Relaxed surfaces of LaSrMoTiO6 (Pmmm)

Miller indices refer to the conventional cell with roughly a = 5.7 Å, b = 5.7 Å, c = 4.0 Å. A slab's termination, or an adsorbate's site, needn't be the most stable one. Unless it was free, the lattice is the bulk crystal's, which may come from another functional.

A (111) slab (4 La, 4 Mo, 24 O, 4 Sr and 4 Ti atoms), relaxed in r2SCAN with the first 16 atoms held:
40
Lattice="6.8427 0 0 -2.307 6.5072 0 0 0 26.9015" pbc="T T F"
Ti 0.039 0.037 12.03
La 3.461 0.037 12.03
O 1.176 1.602 11.992
Sr -1.114 3.291 12.03
Mo 2.307 3.291 12.03
O 3.438 4.98 12.069
O 5.745 0.796 13.399
O 3.461 2.487 13.434
O -1.114 5.741 13.434
O 1.176 4.178 13.468
Sr 1.193 1.683 14.837
Mo 4.614 1.683 14.837
Ti 0.039 4.937 14.837
La 3.461 4.937 14.837
O 1.176 6.501 14.799
O -1.098 3.372 14.875
O -1.529 6.07 8.233
O 3.038 2.64 8.305
O -1.062 3.061 8.972
Ti 4.327 1.817 9.227
Mo -0.158 4.955 9.154
Sr 3.305 4.984 9.217
O 3.49 0.086 9.257
La 1.048 1.613 9.263
O 5.868 0.729 10.495
O 1.201 3.998 10.46
O 3.68 2.337 10.844
O -0.883 5.637 10.867
O 5.954 0.586 15.997
O 1.418 4.104 16.012
O 3.569 2.513 16.434
O -0.993 5.61 16.361
Sr 3.399 0.14 17.602
O 1.207 1.789 17.62
La 5.652 3.342 17.641
Ti 2.084 3.493 17.607
Mo 6.771 0.154 17.729
O 3.504 4.784 17.835
O 5.415 1.239 18.631
O 0.789 4.335 18.555

A (110) slab (6 La, 6 Mo, 36 O, 6 Sr and 6 Ti atoms, net moment 0.5 μB), relaxed in r2SCAN with the first 28 atoms held:
60
Lattice="7.932 0 0 0 7.9464 0 0 0 27.5369" pbc="T T F"
O 3.938 0 11.737
O 3.938 3.973 11.737
O 0.081 0 11.834
La 2.01 1.987 11.786
Sr 5.976 1.987 11.786
O 0.081 3.973 11.834
La 2.01 5.96 11.786
Sr 5.976 5.96 11.786
O 1.987 0 13.714
O 1.987 3.973 13.714
Ti 0.053 0 13.768
Mo 4.019 0 13.768
O 6.051 0 13.823
O 0.053 1.987 13.768
O 4.019 1.987 13.768
Ti 0.053 3.973 13.768
Mo 4.019 3.973 13.768
O 6.051 3.973 13.823
O 0.053 5.96 13.768
O 4.019 5.96 13.768
O 0.025 0 15.703
O 0.025 3.973 15.703
O 4.101 0 15.8
Sr 2.063 1.987 15.751
La 6.029 1.987 15.751
O 4.101 3.973 15.8
Sr 2.063 5.96 15.751
La 6.029 5.96 15.751
O 3.959 4.422 7.949
O 3.942 7.51 7.931
Sr 2.081 5.953 8.107
La 5.638 5.934 8.192
Ti 3.918 0.094 9.708
O 5.89 0.126 9.737
Ti 3.94 3.887 9.747
O 7.742 5.983 9.732
O 5.895 3.946 9.816
Mo 7.9 3.968 9.752
Mo 7.866 0.103 9.855
O 0.117 2.037 9.902
O 3.727 2.004 9.937
O 1.978 4.229 9.929
O 1.987 7.751 9.952
O 4.1 5.981 10.052
O 3.939 5.981 17.485
O 4.311 2.004 17.6
O 7.922 2.037 17.635
O 6.06 4.229 17.608
O 6.051 7.751 17.585
Mo 0.172 0.103 17.682
O 2.143 3.946 17.721
O 2.148 0.126 17.8
Ti 4.12 0.094 17.829
Ti 4.098 3.887 17.79
Mo 0.139 3.968 17.785
O 0.296 5.983 17.805
La 2.4 5.934 19.345
Sr 5.958 5.953 19.429
O 4.079 4.422 19.588
O 4.096 7.51 19.606

A (101) slab (8 La, 8 Mo, 48 O, 8 Sr and 8 Ti atoms), relaxed in r2SCAN with the first 24 atoms held:
80
Lattice="6.9041 0 0 0 11.142 0 0 0 28.6373" pbc="T T F"
O 3.403 1.389 12.61
O 3.403 4.182 12.61
O 3.403 6.96 12.61
O 3.403 9.753 12.61
La 1.165 0 13.464
Mo 4.618 0 13.464
O 1.165 2.786 13.464
La 1.165 5.571 13.464
Mo 4.618 5.571 13.464
O 1.165 8.357 13.464
O 5.832 1.389 14.319
O 5.832 4.182 14.319
O 5.832 6.96 14.319
O 5.832 9.753 14.319
O 3.474 0 15.089
Ti 0.022 2.786 15.089
Sr 3.474 2.786 15.089
O 3.474 5.571 15.089
Ti 0.022 8.357 15.089
Sr 3.474 8.357 15.089
O 1.117 1.389 15.859
O 1.117 4.182 15.859
O 1.117 6.96 15.859
O 1.117 9.753 15.859
O 3.605 2.938 7.467
O 3.605 8.509 7.467
Sr 1.449 2.912 8.523
Sr 1.45 8.483 8.523
Ti 4.713 2.698 8.764
Ti 4.713 8.269 8.764
O 1.675 5.526 8.852
O 1.675 11.097 8.852
O 5.41 1.036 9.116
O 5.41 6.607 9.116
O 6.03 3.868 9.325
O 6.03 9.439 9.325
Mo 0.044 5.561 10.106
Mo 0.044 11.132 10.106
O 3.47 2.821 10.19
O 3.47 8.392 10.19
La 3.392 0.022 10.324
La 3.392 5.593 10.323
O 1.096 1.537 11.032
O 1.096 7.108 11.032
O 1.244 4.328 11.236
O 1.244 9.899 11.236
O 5.723 5.565 11.766
O 5.723 11.136 11.766
Ti 2.265 2.802 11.88
Sr 5.825 2.819 11.885
Ti 2.265 8.373 11.88
Sr 5.825 8.39 11.885
Mo 2.342 0.016 16.701
La 5.779 0.022 16.724
O 5.827 2.693 16.729
Mo 2.342 5.587 16.701
La 5.779 5.593 16.724
O 5.827 8.264 16.729
O 3.755 4.292 17.441
O 3.756 9.863 17.441
O 3.497 1.464 17.548
O 3.497 7.035 17.548
Sr 1.178 2.777 18.243
Sr 1.179 8.348 18.243
O 1.153 0.019 18.382
Ti 4.664 2.773 18.427
O 1.153 5.59 18.382
Ti 4.664 8.344 18.427
O 5.64 1.235 19.109
O 5.867 4.149 19.091
O 5.64 6.806 19.109
O 5.867 9.72 19.091
O 3.336 3.1 19.714
O 3.336 8.671 19.714
La 3.546 5.416 19.76
La 3.546 10.988 19.76
Mo 0.133 5.557 20.076
Mo 0.133 11.128 20.076
O 1.575 0.041 21.155
O 1.575 5.612 21.155

A (011) slab (8 La, 8 Mo, 48 O, 8 Sr and 8 Ti atoms), relaxed in r2SCAN with the first 24 atoms held:
80
Lattice="6.8427 0 0 0 11.2924 0 0 0 28.5792" pbc="T T F"
O 5.745 1.485 12.677
O 5.745 4.162 12.677
O 5.745 7.131 12.677
O 5.745 9.808 12.677
Sr 1.193 0 13.483
Mo 4.614 0 13.483
O 1.193 2.823 13.483
Sr 1.193 5.646 13.483
Mo 4.614 5.646 13.483
O 1.193 8.469 13.483
O 3.483 1.485 14.29
O 3.483 4.162 14.29
O 3.483 7.131 14.29
O 3.483 9.808 14.29
O 5.768 0 15.101
Ti 2.346 2.823 15.101
La 5.768 2.823 15.101
O 5.768 5.646 15.101
Ti 2.346 8.469 15.101
La 5.768 8.469 15.101
O 1.209 1.485 15.912
O 1.209 4.162 15.912
O 1.209 7.131 15.912
O 1.209 9.808 15.912
O 5.842 2.912 7.6
O 5.842 8.558 7.6
La 0.98 2.62 8.737
La 0.98 8.265 8.737
O 0.756 0.391 8.774
Ti 4.529 2.733 8.78
O 0.756 6.035 8.774
Ti 4.529 8.38 8.78
O 3.605 1.203 9.083
O 3.604 6.849 9.083
O 3.241 3.97 9.242
O 3.241 9.617 9.242
Mo 2.266 5.617 10.094
Mo 2.266 11.264 10.093
O 5.655 2.751 10.262
O 5.655 8.397 10.262
Sr 5.718 5.619 10.36
Sr 5.718 11.265 10.36
O 1.055 4.249 11.041
O 1.055 9.895 11.041
O 1.371 1.581 11.103
O 1.37 7.228 11.102
O 3.498 5.452 11.756
O 3.499 11.098 11.756
Ti 0.064 2.84 11.934
Ti 0.064 8.486 11.934
La 3.411 2.895 12.025
La 3.411 8.541 12.025
O 3.481 2.709 16.676
Mo 0.061 5.627 16.729
Sr 3.543 5.616 16.654
O 3.481 8.355 16.676
Mo 0.061 11.273 16.729
Sr 3.543 11.262 16.654
O 5.673 4.076 17.177
O 5.673 9.723 17.177
O 5.802 1.435 17.673
O 5.802 7.081 17.673
La 1.195 2.893 18.288
La 1.195 8.539 18.288
O 1.208 5.349 18.431
O 1.208 10.995 18.431
Ti 4.762 2.956 18.509
Ti 4.762 8.602 18.508
O 3.505 4.301 18.99
O 3.505 9.947 18.99
Mo 2.627 0.399 19.647
O 6.086 3.397 19.633
Mo 2.626 6.045 19.647
O 6.086 9.044 19.633
O 4.085 1.471 19.829
O 4.085 7.117 19.829
Sr 6.092 0.158 20.044
Sr 6.091 5.804 20.043
O 1.252 1.481 20.275
O 1.251 7.127 20.275
